Relaxed surfaces of Cu2Ir13O30 (Pm)

Miller indices refer to the conventional cell with roughly a = 6.3 Å, b = 3.1 Å, c = 25.2 Å, beta = 92.3°. A slab's termination, or an adsorbate's site, needn't be the most stable one. Unless it was free, the lattice is the bulk crystal's, which may come from another functional.

A (001) slab (2 Cu, 13 Ir and 30 O atoms, net moment 0.3 μB), relaxed in r2SCAN with the first 30 atoms held:
45
Lattice="3.1321 0 0 0 6.3438 0 0 0 38.6107" pbc="T T F"
Ir 0 3.693 11.546
Ir 1.566 0.52 11.558
O 1.566 2.468 11.559
O 1.566 4.917 11.569
O 0 0.522 12.788
O 0 3.687 13.517
Ir 0 0.518 14.742
O 1.566 1.737 14.745
Ir 1.566 3.689 14.743
O 1.566 5.642 14.743
O 0 3.69 15.97
O 0 0.516 16.703
Ir 1.566 0.516 17.929
O 1.566 2.468 17.928
Ir 0 3.688 17.929
O 1.566 4.908 17.929
O 0 0.517 19.154
O 0 3.687 19.888
Ir 0 0.515 21.114
O 1.566 1.735 21.115
Ir 1.566 3.687 21.115
O 1.566 5.639 21.114
O 0 3.688 22.343
O 0 0.512 23.073
Ir 1.566 0.513 24.297
O 1.566 2.464 24.299
Ir 0 3.683 24.31
O 1.566 4.903 24.303
O 0 0.507 25.522
O 0 3.675 26.26
O 0 3.698 7.137
Cu 0 0.526 8.339
O 1.566 1.784 8.266
Ir 1.566 3.697 8.307
O 1.566 5.611 8.264
O 0 3.698 9.568
O 0 0.518 10.385
O 1.566 1.721 27.441
Ir 0 0.501 27.508
Ir 1.566 3.667 27.503
O 1.566 5.626 27.507
O 0 3.667 28.671
O 0 0.641 29.413
Cu 1.566 6.315 30.37
O 0 5.692 31.166

A (11-3) slab (8 Cu, 52 Ir and 120 O atoms, net moment 0.7 μB), relaxed in r2SCAN with the first 75 atoms held:
180
Lattice="7.0749 0 0 1.9839 26.1218 0 0 0 26.3353" pbc="T T F"
Ir 1.757 8.724 11.02
Ir 5.296 8.713 11.025
O 4.95 25.424 10.996
O 0.539 0.617 11.151
O 2.51 3.558 11.231
O 3.903 17.514 11.152
O 1.459 18.847 11.293
O 0.592 5.595 11.418
Ir 1.061 12.185 11.386
Ir 4.599 12.186 11.385
O 6.745 20.975 11.517
O 5.311 6.857 11.627
O 4.3 22.311 11.656
O 3.504 8.989 11.841
Ir 3.904 15.648 11.751
Ir 7.442 15.648 11.751
O 2.506 24.437 11.879
O 1.065 10.325 11.983
O 7.136 25.748 12.026
Ir 3.21 19.111 12.116
Ir 6.747 19.109 12.116
O 6.349 12.449 12.209
O 3.401 1.74 12.275
O 3.906 13.783 12.349
O 5.279 4.534 12.354
O 2.937 5.986 12.509
Ir 2.513 22.582 12.477
Ir 6.052 22.569 12.482
O 2.117 15.911 12.574
O 1.06 8.017 12.719
O 6.749 17.243 12.715
Ir 8.884 26.05 12.836
Ir 5.349 26.051 12.836
O 5.699 9.329 12.871
O 4.96 19.373 12.939
Cu 2.246 3.098 13.075
O 3.903 11.446 13.096
O 2.517 20.709 13.079
O 1.462 12.781 13.236
Ir 4.607 6.088 13.342
Cu 1.068 6.163 13.317
O 7.802 22.835 13.304
O 5.353 24.163 13.443
O 6.748 14.909 13.462
O 4.305 16.242 13.602
O 1.579 0.158 13.671
Ir 3.909 9.57 13.699
Ir 7.445 9.581 13.695
O 6.228 1.474 13.826
O 2.516 18.37 13.827
O 1.124 4.415 13.906
O 7.148 19.704 13.967
O 6.28 6.452 14.093
Ir 3.212 13.042 14.06
Ir 6.75 13.041 14.06
O 5.358 21.832 14.192
O 3.924 7.714 14.302
O 2.914 23.168 14.331
Ir 2.518 16.505 14.425
Ir 6.055 16.504 14.425
O 2.117 9.846 14.516
O 8.194 25.293 14.554
O 3.766 0.483 14.701
O 6.753 11.181 14.658
Ir 1.823 19.967 14.79
Ir 5.36 19.966 14.791
O 2.015 2.597 14.95
O 4.962 13.305 14.883
O 3.892 5.39 15.029
O 2.519 14.639 15.024
O 1.551 6.842 15.184
O 7.806 16.767 15.249
Ir 4.665 23.425 15.157
Ir 8.202 23.438 15.152
O 5.362 18.1 15.389
O 6.065 3.25 7.261
O 1.775 4.377 7.3
O 3.779 6.297 7.456
O 1.408 7.685 7.554
O 6.648 9.753 7.776
O 4.252 11.1 7.932
Ir 7.261 4.419 7.998
Cu 3.544 4.619 8.22
O 2.437 13.173 8.156
Ir 3.132 7.756 8.348
Ir 6.804 7.955 8.33
O 7.092 14.534 8.299
Cu 5.314 2.097 8.493
O 5.282 16.633 8.518
O 2.863 18.001 8.649
O 3.579 2.864 8.743
Ir 5.979 11.228 8.718
Ir 2.577 11.361 8.732
O 6.792 6.002 8.922
O 8.116 20.092 8.874
O 5.698 21.482 9.011
O 4.919 8.11 9.142
Ir 1.75 14.655 9.08
Ir 5.418 14.823 9.096
O 2.5 9.462 9.294
O 3.87 23.596 9.258
Ir 4.595 18.126 9.434
Ir 8.262 18.274 9.449
O 8.508 24.974 9.385
O 7.766 11.569 9.514
O 4.556 0.863 9.629
O 6.553 3.697 9.695
O 5.335 12.913 9.663
Ir 7.434 21.578 9.796
Ir 4.026 21.774 9.808
O 4.276 5.237 9.866
O 3.535 15.019 9.878
O 2.374 7.148 10.042
O 8.178 16.364 10.017
O 7.077 8.471 10.221
O 6.378 18.479 10.241
Ir 3.145 25.109 10.19
Ir 6.82 25.183 10.208
O 3.947 19.838 10.375
Cu 3.491 2.224 10.481
O 5.3 10.594 10.453
O 2.841 11.916 10.592
O 2.145 21.945 10.603
Cu 2.495 5.314 10.706
Ir 5.986 5.254 10.697
O 8.137 14.056 10.818
O 6.794 23.276 10.752
O 5.684 15.376 10.957
O 6.751 8.901 15.429
Ir 1.997 0.784 15.519
Ir 5.5 0.759 15.513
O 4.291 10.208 15.56
O 3.579 20.246 15.583
Cu 0.944 3.965 15.705
O 8.192 21.56 15.717
O 2.478 12.303 15.796
Cu 6.727 6.974 15.911
O 7.122 13.672 15.934
O 6.422 23.704 15.952
Ir 3.244 6.879 16.093
O 3.955 25.011 16.066
O 5.316 15.783 16.164
O 0.191 0.957 16.319
O 2.887 17.138 16.3
O 6.933 5.25 16.386
Ir 2.415 10.33 16.367
Ir 6.083 10.546 16.363
O 4.822 2.285 16.474
O 8.158 19.249 16.524
O 4.932 7.317 16.657
Ir 5.24 13.859 16.729
Ir 1.833 14.02 16.74
O 5.727 20.599 16.661
O 3.922 22.719 16.894
O 2.604 8.594 17.002
O 8.578 24.059 17.033
O 7.816 10.66 17.145
Ir 8.079 17.332 17.092
Ir 4.67 17.496 17.108
O 4.804 0.029 17.25
O 5.397 12.047 17.291
O 2.406 1.272 17.37
O 2.7 5.857 17.397
Ir 3.842 20.803 17.444
O 0.903 3.386 17.504
O 3.563 14.136 17.526
Ir 7.513 20.952 17.459
O 8.224 15.515 17.66
Ir 6.69 24.247 17.821
Ir 3.293 24.447 17.83
O 6.402 17.612 17.891
O 3.984 18.99 18.02
Ir 0.571 1.7 18.093
Ir 4.236 1.709 18.226
O 2.167 21.073 18.239
O 6.83 22.434 18.381
O 5.014 24.526 18.608
O 2.642 25.958 18.708
O 5.98 1.961 18.884
O 3.201 2.315 19.446

A (113) slab (8 Cu, 52 Ir and 120 O atoms, net moment 0.2 μB), relaxed in r2SCAN with the first 69 atoms held:
180
Lattice="7.0749 0 0 3.2288 26.4167 0 0 0 25.3979" pbc="T T F"
O 5.151 11.382 10.727
O 2.706 10.047 10.823
Ir 2.995 20.169 10.88
Ir 6.532 20.182 10.884
O 7.998 7.913 10.981
O 5.557 6.582 11.08
Ir 2.304 16.699 11.133
Ir 5.841 16.7 11.134
O 3.783 4.43 11.236
O 3.715 25.444 11.287
O 1.409 3.202 11.407
Ir 5.149 13.227 11.385
Ir 8.687 13.227 11.385
O 8.968 23.339 11.435
O 6.524 22.019 11.537
O 6.67 1.105 11.562
Ir 4.457 9.754 11.636
Ir 7.995 9.753 11.636
O 4.745 19.881 11.695
O 2.301 18.545 11.791
Ir 3.767 6.27 11.885
Ir 7.303 6.282 11.888
O 7.591 16.408 11.947
O 5.148 15.072 12.043
Ir 3.079 2.777 12.131
Cu 6.614 2.851 12.157
O 3.362 12.935 12.198
O 7.993 11.6 12.295
O 6.207 9.463 12.45
O 4.08 22.971 12.45
O 6.541 24.29 12.357
O 3.762 8.128 12.545
O 9.372 20.851 12.612
O 1.976 5.993 12.701
O 6.932 19.521 12.713
Cu 9.635 26.037 12.748
O 6.606 4.688 12.808
O 4.751 2.61 12.948
O 5.149 17.384 12.87
O 2.364 1.198 13.047
O 2.704 16.046 12.965
O 7.994 13.908 13.12
O 5.55 12.574 13.216
Ir 5.828 22.719 13.276
Ir 9.367 22.72 13.277
O 3.764 10.437 13.372
O 1.32 9.102 13.468
Ir 5.145 19.237 13.529
Ir 8.684 19.224 13.525
O 6.611 6.968 13.625
O 4.171 5.637 13.725
Ir 4.455 15.756 13.778
Ir 7.992 15.754 13.778
O 2.396 3.486 13.881
O 9.403 24.499 13.932
Ir 3.763 12.282 14.03
Ir 7.3 12.282 14.03
O 7.097 2.257 14.052
O 7.581 22.395 14.08
O 5.283 0.161 14.207
O 5.138 21.074 14.182
Ir 3.07 8.81 14.281
Ir 6.608 8.808 14.281
O 3.359 18.936 14.34
O 7.99 17.6 14.436
Ir 2.381 5.326 14.53
Ir 5.917 5.337 14.533
O 6.205 15.464 14.592
O 3.761 14.128 14.688
O 6.857 24.894 7.281
O 2.648 21.366 7.439
O 5.066 22.726 7.354
O 7.903 19.264 7.619
O 5.491 17.911 7.719
O 3.678 15.818 7.876
O 4.261 2.469 8.029
O 8.336 14.445 7.972
Ir 5.159 24.524 8.024
O 6.52 12.339 8.129
Ir 8.52 24.609 8.115
O 4.103 10.957 8.207
Ir 8.049 21.046 8.223
Ir 4.378 21.225 8.234
Cu 2.776 1.401 8.408
O 2.265 8.866 8.369
O 6.916 7.462 8.46
Ir 3.817 17.61 8.507
Ir 7.223 17.754 8.502
O 4.999 5.385 8.555
O 4.916 26.318 8.633
Ir 2.994 14.302 8.749
Ir 6.661 14.133 8.759
O 3.257 24.273 8.785
O 2.629 4.288 8.915
O 7.937 22.916 8.879
Ir 2.424 10.657 8.996
Ir 5.833 10.811 8.99
O 6.161 20.838 9.022
O 1.07 2.1 9.068
O 3.728 19.503 9.126
Ir 5.242 7.108 9.234
Ir 1.577 7.338 9.245
O 9.009 17.379 9.283
Ir 4.321 3.679 9.416
O 6.577 16.031 9.382
O 4.779 13.917 9.535
Cu 0.914 3.847 9.575
O 2.348 12.561 9.627
O 7.619 10.441 9.785
O 5.453 23.835 9.819
O 7.884 25.27 9.789
O 5.189 9.063 9.876
O 3.369 6.976 10.05
O 3.663 21.779 9.98
Cu 0.675 0.553 10.144
O 6.07 3.506 10.14
O 0.864 5.674 10.126
O 8.315 20.465 10.094
O 6.544 18.324 10.256
O 3.698 2.101 10.447
O 4.084 17.002 10.352
O 2.311 14.846 10.506
O 6.929 13.53 10.604
Ir 3.666 23.663 10.617
Ir 7.219 23.649 10.651
Ir 1.708 1.866 14.748
Cu 5.214 1.915 14.729
O 1.982 11.98 14.813
O 6.604 10.661 14.909
O 5.148 23.349 14.978
O 4.827 8.508 15.063
O 2.69 21.939 15.058
O 2.373 7.186 15.157
O 7.673 5.055 15.318
O 7.946 19.905 15.281
Cu 8.361 25.115 15.342
O 5.297 3.722 15.445
O 5.534 18.536 15.372
O 3.432 1.731 15.542
O 3.722 16.431 15.542
O 8.364 15.062 15.629
O 1.043 0.273 15.708
O 6.563 12.943 15.788
O 4.131 11.589 15.879
Ir 7.902 21.865 15.903
O 2.331 9.472 16.032
Ir 4.474 21.815 15.978
O 6.974 8.123 16.13
Ir 7.325 18.16 16.175
Ir 3.663 18.369 16.166
O 5.169 6.003 16.286
O 2.758 4.654 16.388
Ir 3.074 14.687 16.424
Ir 6.482 14.84 16.415
O 0.948 2.53 16.54
O 8.242 23.559 16.455
Ir 5.915 11.198 16.665
Ir 2.248 11.368 16.655
O 6.268 21.537 16.693
O 7.424 25.83 16.674
O 3.858 20.11 16.813
Ir 1.685 7.743 16.91
Ir 5.088 7.888 16.903
O 9.06 18.036 16.944
O 6.641 16.634 17.044
Cu 4.11 1.097 17.161
Ir 4.536 4.251 17.164
Ir 0.861 4.438 17.181
O 4.805 14.539 17.204
O 2.387 13.161 17.288
O 7.648 11.054 17.441
O 3.902 22.747 17.367
Ir 0.686 0.812 17.471
O 5.228 9.682 17.534
O 3.413 7.592 17.691
O 1.007 6.229 17.783
O 6.078 1.135 17.905
O 6.254 4.156 17.943
O 3.887 2.749 17.977
O 1.678 0.051 18.619

A (101) slab (4 Cu, 26 Ir and 60 O atoms, net moment 1.8 μB), relaxed in r2SCAN with the first 41 atoms held:
90
Lattice="3.1321 0 0 0 25.9499 0 0 0 28.657" pbc="T T F"
Ir 1.566 16.01 11.447
O 1.566 22.571 11.456
O 1.566 19.403 11.721
O 0 14.834 11.797
Ir 0 2.868 12.022
O 0 24.765 12.231
Ir 0 12.955 12.353
Cu 1.566 25.86 12.405
O 0 1.062 12.6
Cu 0 22.979 12.696
O 0 11.077 12.908
O 1.566 6.5 12.992
O 1.566 3.255 13.18
O 0 21.108 13.242
Ir 1.566 9.9 13.258
O 1.566 16.566 13.319
O 1.566 13.302 13.522
O 0 8.723 13.608
Ir 1.566 19.967 13.585
O 0 18.788 13.936
O 1.566 23.278 13.976
Ir 0 6.836 14.163
Ir 0 16.914 14.488
O 0 4.965 14.71
O 0 15.033 15.044
Ir 1.566 3.771 15.061
O 1.566 10.457 15.129
O 1.566 7.19 15.331
O 0 2.656 15.415
Ir 1.566 13.858 15.393
O 0 25.08 15.358
O 1.566 20.52 15.453
O 0 12.684 15.743
O 1.566 17.257 15.658
Ir 1.566 23.957 15.716
O 0 22.757 16.085
Ir 0 10.804 16.298
Ir 0 20.881 16.623
O 1.566 4.362 16.925
O 0 8.925 16.853
Ir 1.566 7.752 17.202
O 0 19.1 6.89
O 1.566 14.785 7.261
Ir 1.566 18.16 7.521
O 0 16.96 7.905
O 1.566 21.499 8.059
Ir 0 15.089 8.395
O 0 13.197 8.907
O 1.566 8.657 9.056
Ir 1.566 12.053 9.355
O 1.566 18.735 9.366
O 0 23.354 9.359
O 0 10.859 9.614
O 1.566 15.417 9.591
Ir 1.566 22.202 9.642
O 0 20.988 10.07
Ir 0 8.984 10.183
Ir 0 19.087 10.541
O 0 7.097 10.711
O 1.566 2.604 10.877
O 0 17.188 11.086
Ir 1.566 5.959 11.165
O 1.566 12.624 11.181
O 0 4.768 11.443
O 1.566 9.338 11.382
O 0 18.999 17.215
O 1.566 14.418 17.27
O 0 6.584 17.481
O 1.566 11.155 17.462
Ir 1.566 17.802 17.487
O 1.566 24.368 17.575
O 1.566 21.168 17.762
O 0 16.657 17.931
Ir 0 4.732 18.111
Cu 0 25.121 18.272
Ir 0 14.771 18.468
Cu 1.566 1.873 19.005
O 0 3.042 18.956
O 0 12.897 19.04
O 0 0.745 19.145
O 1.566 8.322 19.069
O 1.566 5.311 19.207
Ir 1.566 11.695 19.295
O 1.566 15.103 19.595
O 0 10.547 19.733
Ir 0 8.654 20.271
O 0 6.802 20.829
Ir 1.566 5.578 21.147
O 1.566 8.998 21.391
O 0 4.597 21.698

A (100) slab (4 Cu, 26 Ir and 60 O atoms, net moment 2.3 μB), relaxed in r2SCAN with the first 38 atoms held:
90
Lattice="3.1321 0 0 0 24.8993 0 0 0 26.6576" pbc="T T F"
O 0 23.322 11.217
Ir 1.566 22.145 11.29
Ir 0 18.94 11.418
O 0 20.891 11.354
Ir 1.566 15.746 11.548
O 0 16.971 11.494
O 0 14.52 11.6
Ir 0 12.562 11.68
Ir 1.566 9.379 11.811
O 0 10.605 11.76
Ir 0 6.186 11.941
O 0 8.152 11.863
O 0 4.238 12.014
O 0 1.827 12.134
Ir 1.566 2.995 12.062
O 1.566 18.968 12.642
O 1.566 12.613 12.898
O 1.566 6.244 13.159
O 1.566 22.105 13.159
O 1.566 15.828 13.498
O 1.566 9.462 13.761
O 1.566 3.112 14.015
O 0 24.044 14.446
O 0 20.251 14.533
Cu 0 22.199 14.461
O 0 17.831 14.64
Ir 1.566 19.061 14.587
Ir 0 15.879 14.717
Ir 1.566 12.695 14.849
O 0 13.92 14.797
Cu 1.566 0.164 14.882
O 0 11.471 14.9
Ir 0 9.513 14.98
Ir 1.566 6.332 15.111
O 0 7.555 15.059
Ir 0 3.126 15.233
O 0 5.108 15.156
O 0 1.234 15.353
O 1.566 15.62 7.179
O 1.566 9.204 7.437
O 1.566 2.833 7.692
O 0 20.04 7.977
O 0 23.735 8.057
O 0 17.597 8.304
Ir 1.566 18.838 8.281
O 0 13.678 8.404
Ir 0 15.647 8.353
Cu 0 21.932 8.36
O 0 11.218 8.506
Ir 0 9.251 8.609
Ir 1.566 12.451 8.553
Cu 1.566 24.77 8.556
O 0 7.287 8.676
O 0 4.831 8.755
Ir 1.566 6.061 8.821
Ir 0 2.829 8.869
O 0 0.954 9.064
O 1.566 21.861 9.419
O 1.566 15.668 9.596
O 1.566 9.303 9.856
O 1.566 2.963 10.115
O 1.566 18.885 10.197
O 1.566 12.514 10.464
O 1.566 6.166 10.727
O 1.566 22.167 15.761
O 1.566 15.912 15.935
O 1.566 9.563 16.196
O 1.566 3.315 16.447
O 1.566 19.101 16.524
O 1.566 12.768 16.804
O 1.566 6.425 17.06
O 0 21.118 17.549
O 0 23.589 17.502
Ir 1.566 22.399 17.597
Ir 1.566 15.991 17.847
Ir 0 19.187 17.764
O 0 17.214 17.91
O 0 14.772 17.98
Ir 1.566 9.629 18.106
O 0 10.857 18.148
Ir 0 12.815 18.051
Ir 0 6.44 18.303
O 0 8.409 18.259
Ir 1.566 3.237 18.388
O 0 4.504 18.356
O 0 2.156 18.71
O 1.566 19.215 18.929
O 1.566 12.862 19.223
O 1.566 22.217 19.317
O 1.566 6.479 19.475

A (10-1) slab (4 Cu, 26 Ir and 60 O atoms, net moment 1.5 μB), relaxed in r2SCAN with the first 39 atoms held:
90
Lattice="3.1321 0 0 0 25.4371 0 0 0 28.01" pbc="T T F"
O 0 20.847 11.446
Ir 1.566 5.812 11.456
O 0 7.008 11.711
Ir 1.566 22.077 11.696
O 0 23.235 11.918
O 1.566 2.462 11.978
Ir 0 8.924 12.122
O 1.566 18.664 12.214
O 1.566 15.409 12.26
O 0 10.84 12.533
Ir 1.566 12.039 12.788
O 0 13.238 13.043
O 1.566 8.668 13.315
O 1.566 5.402 13.364
Ir 0 15.155 13.454
O 1.566 21.573 13.496
O 0 0.867 13.655
Ir 1.566 2.016 13.877
O 0 17.065 13.865
O 0 3.232 14.14
Ir 1.566 18.269 14.12
O 0 19.435 14.365
Ir 0 5.137 14.554
O 1.566 14.898 14.646
O 1.566 11.633 14.697
Cu 0 21.339 14.78
O 0 7.06 14.969
Ir 1.566 8.261 15.224
O 0 23.13 15.225
O 0 9.461 15.48
O 1.566 4.89 15.749
O 1.566 1.643 15.796
Ir 0 11.377 15.89
Cu 1.566 24.008 15.902
O 1.566 17.861 16.025
O 1.566 20.99 16.047
O 0 13.293 16.3
Ir 1.566 14.493 16.555
O 0 24.927 16.625
O 0 2.329 7.186
O 1.566 6.741 7.183
Ir 1.566 3.353 7.668
O 0 4.593 7.905
Ir 0 6.481 8.326
O 1.566 12.964 8.505
O 0 24.745 8.478
O 0 8.408 8.719
Ir 1.566 9.586 9.066
Cu 0 23.049 9.095
O 0 10.804 9.225
Cu 1.566 0.149 9.286
O 1.566 6.237 9.549
O 1.566 3.195 9.62
Ir 0 12.717 9.653
O 1.566 19.169 9.848
O 1.566 22.3 9.795
O 0 14.637 10.047
O 0 0.936 10.166
Ir 1.566 15.815 10.394
O 0 17.033 10.553
Ir 0 2.726 10.765
O 1.566 9.184 10.935
O 1.566 12.452 10.874
Ir 0 18.957 11.002
O 0 4.629 11.245
O 0 15.693 16.817
Ir 0 1.335 17.008
O 1.566 7.848 17.137
O 1.566 11.133 17.082
Ir 0 17.623 17.224
O 0 3.281 17.44
Ir 1.566 4.489 17.615
O 0 19.544 17.583
Ir 1.566 20.791 17.888
O 0 5.662 17.969
O 0 21.973 18.055
O 1.566 1.189 18.169
Ir 0 7.583 18.358
O 1.566 17.338 18.418
O 1.566 14.051 18.454
O 0 9.496 18.787
Ir 1.566 10.709 18.948
O 0 11.886 19.3
O 1.566 7.339 19.506
O 1.566 20.253 19.536
Ir 0 13.811 19.671
O 0 15.711 20.026
Ir 1.566 16.941 20.311
O 1.566 13.588 20.824
O 0 17.929 20.86

A (20-1) slab (8 Cu, 52 Ir and 120 O atoms, net moment 3.1 μB), relaxed in r2SCAN with the first 88 atoms held:
180
Lattice="3.1321 0 0 0 49.938 0 0 0 28.8185" pbc="T T F"
O 1.566 46.314 11.621
O 0 0.356 11.705
O 1.566 15.067 11.717
O 0 26.05 11.747
Ir 0 2.248 11.826
Ir 1.566 27.218 11.825
O 0 28.458 11.934
O 0 4.223 12.001
O 1.566 43.207 11.988
Ir 1.566 5.444 12.112
Ir 0 30.399 12.109
O 0 6.663 12.216
O 1.566 21.337 12.178
O 0 32.359 12.282
Ir 0 8.615 12.386
Ir 1.566 33.582 12.386
O 0 34.805 12.49
O 0 10.567 12.555
Ir 1.566 11.788 12.659
Ir 0 36.757 12.659
O 0 13.009 12.763
O 0 38.709 12.828
Ir 0 14.963 12.933
Ir 1.566 39.931 12.932
O 1.566 2.185 13.046
O 0 41.153 13.035
O 0 16.909 13.104
Ir 1.566 18.136 13.207
Ir 0 43.116 13.21
O 0 19.323 13.305
O 1.566 30.302 13.325
O 0 45.059 13.394
Cu 0 21.264 13.481
Ir 1.566 46.311 13.489
O 1.566 8.509 13.601
O 0 47.488 13.566
O 0 23.096 13.7
O 1.566 27.086 13.776
O 1.566 36.652 13.874
O 1.566 5.274 14.056
O 1.566 14.856 14.148
Cu 1.566 24.052 14.262
O 1.566 33.417 14.33
O 1.566 42.989 14.427
O 1.566 11.622 14.604
O 1.566 21.074 14.781
O 0 0.81 14.908
O 0 25.053 14.865
O 1.566 39.765 14.878
Ir 1.566 1.978 14.985
Ir 0 26.946 14.987
O 0 3.218 15.095
O 1.566 17.967 15.149
O 0 28.921 15.161
Ir 0 5.159 15.27
Ir 1.566 30.142 15.272
O 1.566 46.035 15.338
O 0 7.119 15.442
O 0 31.361 15.376
Ir 1.566 8.342 15.546
Ir 0 33.313 15.546
O 0 9.565 15.651
O 0 35.265 15.716
Ir 0 11.517 15.82
Ir 1.566 36.486 15.819
O 0 37.707 15.924
O 0 13.469 15.989
Ir 1.566 14.691 16.093
Ir 0 39.661 16.093
O 0 15.913 16.195
O 1.566 26.883 16.206
O 0 41.607 16.264
Ir 0 17.876 16.37
Ir 1.566 42.834 16.368
O 1.566 5.062 16.485
O 0 44.021 16.466
O 0 19.819 16.554
Ir 1.566 21.071 16.65
Cu 0 45.962 16.641
O 0 22.248 16.726
O 1.566 33.207 16.761
O 1.566 1.846 16.936
O 0 47.794 16.86
O 1.566 11.412 17.035
O 1.566 29.972 17.216
O 1.566 39.553 17.308
Cu 1.566 48.75 17.423
O 1.566 8.177 17.491
O 0 23.926 7.082
O 1.566 27.709 7.476
Cu 0 22.228 7.708
O 1.566 5.758 7.753
Cu 1.566 24.807 7.819
O 1.566 34.031 8.029
O 0 1.391 8.323
O 1.566 12.101 8.29
O 1.566 21.481 8.416
O 0 25.688 8.604
Ir 0 27.567 8.648
O 1.566 40.4 8.585
Ir 1.566 2.475 8.678
O 0 3.734 8.763
O 0 29.547 8.785
Ir 0 5.662 8.923
O 1.566 18.406 8.851
Ir 1.566 30.753 9.006
O 0 31.976 9.018
O 0 7.625 9.06
Ir 0 33.926 9.198
Ir 1.566 8.832 9.265
O 0 10.059 9.275
O 0 35.88 9.346
Ir 0 12.003 9.46
Ir 1.566 37.093 9.549
O 0 13.953 9.614
O 0 38.321 9.558
Ir 1.566 15.158 9.808
O 0 16.381 9.81
Ir 0 40.276 9.753
O 1.566 27.504 9.898
O 0 42.213 9.947
O 0 44.671 9.95
Ir 0 18.331 10.021
Ir 1.566 43.443 10.086
O 1.566 5.601 10.166
O 0 20.249 10.251
Ir 1.566 21.492 10.348
O 0 22.681 10.307
O 1.566 33.792 10.44
O 0 48.309 10.458
O 1.566 2.464 10.618
Cu 0 46.492 10.556
O 1.566 11.921 10.706
O 1.566 30.519 10.901
O 1.566 40.126 10.989
Cu 1.566 49.281 11.074
O 1.566 8.743 11.176
O 1.566 18.222 11.262
O 1.566 36.852 11.446
O 1.566 17.704 17.586
O 1.566 36.307 17.768
O 1.566 45.764 17.929
O 1.566 14.493 18.033
O 0 49.771 18.005
Ir 1.566 26.653 18.128
Ir 0 1.705 18.176
O 0 27.913 18.243
O 0 25.54 18.331
O 1.566 42.622 18.294
O 0 3.686 18.364
Ir 1.566 4.906 18.388
O 1.566 20.749 18.358
Ir 0 29.838 18.45
O 0 6.114 18.591
Ir 0 8.068 18.737
O 0 31.796 18.66
Ir 1.566 33.026 18.664
O 0 10.018 18.929
Ir 1.566 11.242 18.94
O 0 34.239 18.863
Ir 0 36.194 19.011
O 0 12.452 19.141
O 0 38.145 19.189
Ir 1.566 39.37 19.212
O 1.566 1.704 19.346
Ir 0 14.409 19.272
O 0 16.338 19.396
O 0 40.576 19.431
Ir 1.566 17.595 19.519
Ir 0 42.551 19.535
O 1.566 29.722 19.617
O 0 44.493 19.565
Ir 1.566 45.758 19.778
O 0 46.949 19.836
O 1.566 7.968 19.906
O 0 18.645 19.931
O 1.566 36.093 20.179
O 1.566 14.327 20.443
O 1.566 42.433 20.694
O 1.566 45.354 21.459
